Relaxed structures from a DFT study of these cases:
- an inhibitor layer of (dimethylamino)trimethylsilane (bound by SiMe3(NMe2) + H* → SiC3H9* + C2H7N) on amorphous Si2N2O with 1.7 NH2, 3.4 OH and 3.4 NH per nm²
- a full inhibitor layer of (dimethylamino)trimethylsilane (bound by SiMe3(NMe2) + H* → SiC3H9* + C2H7N) on amorphous Si2N2O with 1.7 NH2, 3.4 OH and 3.4 NH per nm²

They can include metastable forms and reference structures, such as a clean host or a free molecule. Learned potentials proposed many of the starting structures, and made any amorphous part.

A slab (H24N38O18Si35), relaxed in r2SCAN+rVV10 with the first 43 atoms held:
115
Lattice="10.922 0 0 0.0679 10.7905 0 0 0 27.5" pbc="T T F"
H 0.708 9.594 6
H 10.115 7.177 6.79
N 0.896 10.101 6.853
H 7.609 5.787 6.981
H 4.85 7.588 7.139
H 3.106 3.447 7.18
H 0.412 4.178 7.151
H 6.426 8.573 7.28
H 3.903 5.499 7.486
H 7.761 3.693 7.649
O 9.733 1.228 7.785
H 4.053 0.94 7.923
N 7.094 8.241 7.956
Si 10.594 10.637 7.956
N 2.712 3.195 8.079
Si 4.576 6.609 8.206
Si 7.427 6.565 8.23
Si 10.137 7.73 8.165
N 9.49 9.339 8.226
N 7.232 0.273 8.261
Si 1.631 9.395 8.302
H 3.095 9.39 8.338
N 7.762 3.069 8.437
Si 1.142 3.917 8.402
H 6.286 0.528 8.525
Si 8.35 1.501 8.583
N 0.922 7.84 8.628
Si 3.59 1.934 8.909
Si 7.85 9.495 8.861
N 6.018 6.035 9.082
N 8.939 6.819 9.06
N 0.775 10.541 9.269
N 3.588 7.161 9.469
O 0.424 2.97 9.571
N 1.164 5.246 9.554
Si 1.85 6.815 9.665
O 4.874 2.335 9.835
O 2.588 1.441 10.069
Si 8.107 3.356 10.133
N 8.503 1.684 10.305
N 9.365 4.446 10.44
Si 9.002 6.091 10.548
Si 0.161 4.258 10.594
Si 1.458 0.439 10.61
N 7.651 9.661 10.608
Si 6.164 5.467 10.729
N 6.688 3.83 10.952
Si 3.832 7.17 11.187
Si 7.766 0.539 11.256
Si 5.568 2.57 11.286
O 10.336 6.606 11.294
N 2.102 7.252 11.348
O 2.45 10.032 11.27
N 7.523 6.311 11.392
O 4.795 5.885 11.496
N 0.432 1.038 11.892
N 6.27 1.116 11.972
O 4.39 8.363 12.141
Si 1.807 8.777 12.068
N 0.136 9.106 12.072
O 4.589 3.367 12.283
N 0.41 4.017 12.326
Si 7.957 9.209 12.312
N 8.797 10.726 12.533
Si 10.423 7.64 12.554
Si 10.463 10.608 12.681
Si 0.829 2.417 12.873
Si 8.003 6.417 13.037
N 8.824 7.918 12.971
N 2.45 2.235 13.324
Si 5.917 0.177 13.442
N 6.625 9.335 13.398
Si 3.683 3.374 13.592
Si 10.731 5.075 13.717
N 0.357 6.745 13.712
N 2.312 8.67 13.719
Si 3.988 8.971 13.656
N 4.305 10.679 13.73
N 8.973 5.158 13.764
O 3.187 4.82 14.103
O 10.917 2.132 14.28
N 6.867 6.466 14.296
O 10.709 10.453 14.311
Si 3.252 1.125 14.392
O 6.586 0.969 14.722
Si 6.452 8.112 14.697
O 6.781 3.699 14.786
Si 1.38 7.665 14.78
N 4.377 2.415 14.86
Si 7.67 5.053 14.981
N 4.781 8.224 14.959
N 0.61 4.564 15.145
Si 0.344 0.846 15.223
Si 6.03 2.368 15.358
H 4.262 7.469 15.404
N 2.035 0.633 15.493
H 0.325 3.679 15.531
Si 2.246 4.998 15.457
H 10.776 9.062 15.565
N 2.357 6.665 15.782
O 0.542 8.485 15.923
O 7.411 8.511 15.965
H 7.582 9.452 16.067
H 2.294 10.6 16.055
H 3.391 3.384 16.413
O 10.453 0.894 16.626
N 8.035 5.203 16.621
O 2.803 4.104 16.697
H 2.201 6.897 16.757
H 8.531 6.023 16.94
N 6.329 2.315 17.032
H 8.279 4.38 17.15
H 0.026 1.124 17.414
H 6.163 1.466 17.55
H 6.121 3.126 17.595
